Relaxed structures from a DFT study of one Cu atom on free-standing monolayer h-BN with a single B vacancy

They can include metastable forms and reference structures, such as a clean host or a free molecule. Learned potentials proposed many of the starting structures, and made any amorphous part.

A slab (B35CuN36), relaxed in r2SCAN+rVV10:
72
Lattice="14.9964 0 0 -7.4982 12.9873 0 0 0 14" pbc="T T F"
B 7.496 0.002 6.242
N -2.503 5.775 6.24
N -0.002 5.775 6.243
N 2.5 5.775 6.239
B -1.253 6.495 6.21
B 1.249 6.495 6.21
B 3.749 6.493 6.242
B 11.244 6.493 6.242
N -3.75 7.934 6.241
N -1.252 7.937 6.166
N 1.248 7.937 6.167
N 3.746 7.934 6.243
B -2.501 8.657 6.21
B -0.002 8.658 6.161
B 2.497 8.657 6.213
N -2.499 10.1 6.244
N -0.002 10.101 6.167
N 2.495 10.1 6.249
B -1.25 10.823 6.21
B 1.247 10.823 6.213
N -1.248 12.266 6.239
N 1.244 12.266 6.243
B 5.008 0.001 6.35
N 7.496 1.445 6.27
B 6.245 2.166 6.302
B 8.747 2.166 6.305
N 6.247 3.608 6.293
N 8.746 3.608 6.294
B 2.504 4.338 6.349
B 4.997 4.328 6.302
B 7.496 4.329 6.285
B 9.996 4.327 6.304
N 4.998 5.772 6.27
N 7.496 5.772 6.295
N 9.994 5.772 6.27
B 6.248 6.495 6.305
B 8.745 6.495 6.304
B 9.985 0.001 6.356
N 4.996 1.444 6.369
N 9.996 1.444 6.375
N 3.748 3.607 6.369
N 11.245 3.606 6.373
B -0.002 4.341 6.397
B 12.489 4.338 6.352
N 6.248 7.937 6.376
N 8.744 7.937 6.374
B 4.992 8.648 6.357
B 10 8.648 6.353
B -3.741 10.817 6.398
B 3.737 10.817 6.406
B 3.744 2.163 6.467
B 11.249 2.162 6.473
N -1.261 3.632 6.469
N 1.257 3.632 6.466
B 7.496 8.663 6.474
N -4.984 10.081 6.471
N 4.98 10.081 6.478
N -3.725 12.262 6.468
N 3.721 12.262 6.477
N 2.502 1.446 6.688
N 12.491 1.445 6.695
N 7.496 10.097 6.697
B -1.267 2.214 6.758
B 1.263 2.214 6.754
B -6.215 10.785 6.761
B 6.211 10.785 6.768
B -4.95 12.976 6.757
B 4.946 12.976 6.767
N -0.001 1.661 7.118
N -6.061 12.157 7.123
N 6.056 12.156 7.137
Cu 0.001 0.002 7.839

A slab (B35CuN36), relaxed in r2SCAN+rVV10:
72
Lattice="14.9964 0 0 -7.4982 12.9873 0 0 0 14" pbc="T T F"
N -0.051 1.651 6.168
B -1.296 2.252 6.432
N 12.487 1.465 6.62
B 1.211 2.209 6.609
N -1.287 3.679 6.584
B 11.233 2.175 6.734
N 1.239 3.645 6.693
B -0.02 4.367 6.67
B 12.466 4.364 6.741
B 12.505 0.025 6.812
N 9.986 1.448 6.842
N 11.226 3.62 6.764
N -0.005 5.797 6.808
B 9.998 0.006 6.887
B 8.731 2.162 6.916
N 3.717 3.583 6.927
N 8.728 3.603 6.935
B 2.488 4.34 6.851
B 9.978 4.328 6.899
N -2.513 5.791 6.878
N 2.495 5.779 6.913
B -1.257 6.507 6.893
B 1.248 6.507 6.896
N 3.754 12.274 6.891
Cu 0.252 0.146 6.998
N 2.409 1.392 7.001
N 7.478 1.439 6.983
B 3.693 2.133 7.001
B 6.219 2.153 7.018
N 6.224 3.594 7.002
B 4.973 4.311 6.986
B 7.478 4.318 7.003
N 4.985 5.758 7.022
N 9.986 5.766 7.005
B 3.745 6.495 6.999
B 11.238 6.489 7.005
N -1.245 7.94 7.006
N 1.255 7.945 6.969
N 3.752 7.938 7.045
B 0.006 8.662 7.005
B 2.507 8.665 7.01
N 0.01 10.103 7.041
N 2.511 10.109 7.004
B 1.259 10.827 6.998
B 3.764 10.832 7.003
N 6.195 12.235 6.999
N 1.252 12.269 6.963
B -0.002 12.985 7.007
N 4.96 1.429 7.076
N 7.484 5.759 7.07
B 6.237 6.482 7.09
B 8.737 6.479 7.109
N -3.74 7.917 7.133
B -2.493 8.647 7.118
B 5.004 8.657 7.119
N 5.008 10.102 7.115
B -1.24 10.816 7.113
N -1.246 12.26 7.094
N 6.246 7.925 7.164
N 8.747 7.913 7.244
N -2.481 10.086 7.201
B 6.274 10.818 7.19
B -2.497 12.973 7.155
B 7.499 8.642 7.271
B 10.011 8.615 7.268
B -3.727 10.788 7.338
N -3.723 12.239 7.313
N -4.956 10.034 7.424
N 7.511 10.083 7.384
B -4.981 12.934 7.394
B -6.197 10.74 7.571
N -6.097 12.12 7.832

A slab (B35N36, net moment 1 μB), relaxed in r2SCAN+rVV10:
71
Lattice="14.9964 0 0 -7.4982 12.9873 0 0 0 14" pbc="T T F"
B 2.497 0.033 6.931
B 4.998 0.006 6.912
B 7.496 0 6.913
B 9.993 -0.001 6.933
N 5.006 1.447 6.92
N 7.5 1.442 6.911
N 9.997 1.442 6.915
N 12.492 1.445 6.943
B 3.764 2.176 6.943
B 6.254 2.166 6.918
B 8.749 2.163 6.91
B 11.244 2.166 6.918
N 6.253 3.608 6.925
N 8.75 3.606 6.908
N 11.248 3.608 6.914
B -2.502 4.332 6.932
B 5.005 4.331 6.94
B 7.502 4.327 6.918
B 9.999 4.327 6.909
N -2.5 5.775 6.921
N -0.002 5.779 6.944
N 4.999 5.771 6.945
N 7.5 5.768 6.924
N 9.999 5.77 6.91
B -1.252 6.498 6.928
B 1.248 6.498 6.946
B 6.249 6.486 6.94
B 8.749 6.487 6.917
B 11.245 6.494 6.912
N -3.752 7.939 6.908
N -1.254 7.94 6.919
N 1.245 7.939 6.939
N 8.747 7.928 6.92
B 7.495 8.639 6.943
B -2.504 8.661 6.91
B -0.005 8.66 6.926
B 2.494 8.657 6.947
B 9.992 8.655 6.911
N -5.003 10.101 6.912
N -2.505 10.104 6.907
N -0.006 10.102 6.92
N 2.492 10.098 6.946
B -3.756 10.826 6.908
B -1.255 10.824 6.911
B 1.244 10.822 6.929
B 8.717 10.808 6.931
N -6.158 12.213 6.884
N -3.751 12.269 6.913
N -1.254 12.267 6.909
N 1.246 12.264 6.923
B 12.492 0.013 6.992
N 2.519 1.461 6.96
B 1.283 2.181 7.008
B 13.732 2.161 6.99
N -1.248 3.618 6.961
N 1.259 3.631 6.983
N 3.757 3.616 6.953
B 0.002 4.338 6.966
B 2.509 4.34 6.964
N 2.5 5.779 6.953
B 3.749 6.493 6.95
N 3.743 7.932 6.954
N 6.245 7.925 6.953
B 4.993 8.643 6.965
N 4.982 10.08 6.985
N 7.492 10.074 6.96
B 3.742 10.816 6.968
B 6.25 10.784 7.009
N 3.74 12.258 6.963
N 0.019 1.593 7.112
N 6.128 12.173 7.116
